Relaxed point defects in Sn2Nb2O7 (C2/m)

Each is one defect in a periodic cell, named by the atoms that it adds and removes. Nearby atoms may have rearranged, and its site needn't be the most stable one. Unless it was free, the lattice is the bulk crystal's, which may come from another functional.

Sn in place of one Nb atom (Nb15O56Sn17, charge -1), loosely relaxed in r2SCAN:
88
Lattice="-0.8182 0 10.8365 7.6334 7.2119 5.4698 -7.6334 7.2119 -5.4698" pbc="T T T"
Sn -5.906 7.242 -2.709
O -2.268 5.836 -1.573
O -2.275 8.601 -1.57
O -4.771 7.21 -1.084
Sn -0.062 5.334 -0.027
Sn -4.034 5.502 -0.039
Sn -4.034 8.917 -0.026
Sn -0.053 9.102 -0.024
O 0.776 3.663 1.079
O -3.232 7.21 1.086
O 0.783 10.776 1.083
O -1.711 9.447 1.542
O -1.724 2.23 1.622
O -1.708 4.991 1.557
O -5.737 5.816 1.572
O -5.738 8.6 1.582
O -1.718 12.2 1.622
Nb -2.275 3.627 2.707
Nb 1.885 3.558 2.667
O -8.24 7.211 2.676
Nb -6.292 7.204 2.681
Nb -2.143 7.196 2.691
O -0.177 7.209 2.704
Nb 1.768 7.23 2.724
Nb -2.275 10.797 2.704
Nb 1.881 10.866 2.68
O 1.316 2.124 3.765
O -2.678 5.806 3.793
O 5.261 5.828 3.793
O -2.667 8.601 3.781
O 5.258 8.6 3.793
O 1.319 9.512 3.845
O 1.319 12.263 3.804
O 1.325 4.866 3.871
O -1.194 3.591 4.32
O -5.242 7.211 4.307
O -1.19 10.823 4.315
O 2.76 7.21 4.383
Sn -0.411 1.875 5.401
Sn -0.397 5.313 5.399
Sn 3.623 5.489 5.432
Sn 3.624 8.93 5.442
Sn -0.39 9.102 5.394
Sn -0.409 12.541 5.399
Sn -4.562 5.491 5.48
Sn -4.537 8.937 5.457
O 0.395 3.595 6.515
O 4.424 7.209 6.523
O 0.398 10.822 6.512
O -3.746 7.214 6.591
O -6.254 8.7 6.817
O -6.265 5.75 6.852
O -2.096 2.226 6.985
O -2.098 5.01 7.023
O 1.909 5.819 7.033
O 1.907 8.594 7.032
O -2.09 9.404 7.031
O -2.103 12.189 6.982
Nb -2.664 3.606 8.111
Nb 1.459 3.619 8.13
O 3.404 3.608 8.148
O -4.621 3.659 8.086
Nb -2.568 7.22 8.122
O -0.61 7.211 8.114
Nb 1.334 7.208 8.145
O -4.619 10.771 8.075
Nb -2.662 10.812 8.114
Nb 1.459 10.81 8.13
O 3.405 10.81 8.149
Nb 5.467 7.201 8.169
O 7.359 7.201 8.211
O 0.887 5.003 9.235
O 0.888 9.427 9.234
O 0.923 2.243 9.292
O 4.889 5.817 9.306
O 4.9 8.584 9.31
O 0.921 12.19 9.285
O -1.606 3.597 9.716
O -1.605 10.835 9.721
O 2.391 7.213 9.769
Sn 3.221 5.492 10.847
Sn 3.228 8.935 10.837
Sn -0.691 1.868 10.886
Sn -0.706 12.566 10.897
O 4.034 7.214 11.922
O 1.526 5.815 12.508
O 1.54 8.619 12.484
Nb 5.065 7.214 13.562

Sn in place of one Nb atom (Nb15O56Sn17, charge -2, atomic moments summing to 0.9 μB), loosely relaxed in r2SCAN:
88
Lattice="-0.8182 0 10.8365 7.6334 7.2119 5.4698 -7.6334 7.2119 -5.4698" pbc="T T T"
O -5.516 8.548 -3.94
Sn -5.907 6.981 -2.736
O -3.726 3.584 -2.582
O -2.39 8.695 -1.61
O -2.196 5.97 -1.492
O -4.815 7.233 -1.091
Sn -3.999 5.511 -0.067
Sn -4.111 8.948 -0.065
Sn -0.088 5.334 -0.01
Sn -0.052 9.073 -0.017
Sn 0.16 1.831 0.118
O 0.775 3.639 1.133
O -3.28 7.206 1.095
O 0.634 10.747 1.092
O -1.763 4.962 1.537
O -1.726 9.388 1.53
O -1.824 12.148 1.527
O -1.69 2.213 1.642
O -5.704 5.764 1.573
O -5.811 8.577 1.595
Nb 1.932 10.812 2.562
Nb -2.272 3.605 2.715
Nb 1.861 3.721 2.733
Nb -6.278 7.141 2.684
Nb -2.169 7.275 2.677
O -0.204 7.281 2.658
Nb -2.287 10.76 2.68
Nb 1.742 7.257 2.763
O -2.759 8.665 3.75
O 1.28 12.302 3.7
O 1.218 5.128 3.801
O -2.562 5.871 3.831
O 5.316 8.573 3.822
O 1.424 2.397 3.945
O 5.359 5.825 3.861
O 1.404 9.356 3.859
O -1.133 10.812 4.234
O -1.178 3.608 4.325
O -5.241 7.172 4.309
O 2.869 7.2 4.343
Sn -0.225 9.09 5.287
Sn -0.37 12.535 5.304
Sn -0.345 1.89 5.418
Sn -0.487 5.349 5.418
Sn 3.613 8.951 5.384
Sn -4.465 5.414 5.475
Sn 3.684 5.502 5.465
Sn -4.626 8.888 5.518
O 4.422 7.225 6.544
O 0.417 10.814 6.467
O 0.363 3.611 6.567
O -3.746 7.169 6.603
O -6.103 5.56 6.827
O -2.037 2.104 7
O -2.184 4.938 7.031
O 1.858 8.58 6.974
O -2.122 9.391 7.039
O -2.144 12.195 6.959
O 1.933 5.818 7.056
Nb -2.63 3.495 8.128
O -0.617 7.227 8.101
Nb 1.33 7.21 8.142
Nb -2.577 7.308 8.13
Nb -2.684 10.807 8.09
Nb 1.461 10.811 8.099
O 3.408 10.811 8.141
O 3.393 3.631 8.169
Nb 1.448 3.654 8.166
Nb 5.465 7.262 8.185
O 7.366 7.254 8.207
O -0.587 14.381 8.165
O 0.859 5.059 9.24
O 0.937 9.426 9.236
O 0.879 12.174 9.247
O 4.964 5.85 9.313
O 4.876 8.644 9.308
O 0.974 2.297 9.37
O -1.59 3.599 9.74
O 2.422 7.229 9.748
O -1.598 10.815 9.692
Sn -0.798 12.497 10.84
Sn 3.214 5.503 10.865
Sn 3.184 8.942 10.871
O 3.99 7.205 11.956
O 1.473 8.633 12.422
O 1.523 5.878 12.465
O 2.987 3.653 13.53
Nb 5.094 7.197 13.554
